Relaxed crystal structures

RuBeSi (I4mm), relaxed in r2SCAN:
{"group": "I4mm", "cell": {"a": 2.959, "c": 7.618}, "sites": [["Ru", "2a", 0, 0, 0], ["Si", "2a", 0, 0, 0.3294], ["Be", "2a", 0, 0, 0.6636]]}

MoGeSi (P3212), relaxed in r2SCAN:
{"group": "P3_212", "cell": {"a": 4.692, "c": 6.679}, "sites": [["Mo", "3a", 0.4984, 0.5016, "2/3"], ["Si", "3a", 0.1672, 0.8328, "2/3"], ["Ge", "3a", 0.8364, 0.1636, "2/3"]]}

MoSi2 (P6222), relaxed in r2SCAN:
{"group": "P6_222", "cell": {"a": 4.53, "c": 13.496}, "sites": [["Mo", "3a", 0, 0, 0], ["Mo", "3d", 0.5, 0, 0.5], ["Si", "6i", 0.3349, 0.6698, 0], ["Si", "6j", 0.1646, 0.3292, 0.5]]}

MoSi2 (P6222), relaxed in r2SCAN:
{"group": "P6_222", "cell": {"a": 4.531, "c": 20.253}, "sites": [["Mo", "3c", 0.5, 0, 0], ["Mo", "6f", 0.5, 0, 0.2228], ["Si", "6i", 0.1644, 0.3288, 0], ["Si", "12k", 0.1717, 0.3351, 0.2226]]}

MoSi2 (P6222), relaxed in r2SCANh:
{"group": "P6_222", "cell": {"a": 4.517, "c": 13.456}, "sites": [["Mo", "3a", 0, 0, 0], ["Mo", "3d", 0.5, 0, 0.5], ["Si", "6i", 0.3348, 0.6696, 0], ["Si", "6j", 0.1643, 0.3286, 0.5]]}

MoSi2 (Cccm), relaxed in r2SCAN:
{"group": "Cccm", "cell": {"a": 4.531, "b": 7.853, "c": 8.987}, "sites": [["Mo", "4a", 0, 0, 0.25], ["Mo", "4e", 0.25, 0.25, 0], ["Si", "8h", 0, 0.3348, 0.25], ["Si", "8l", 0.2523, 0.5814, 0]]}
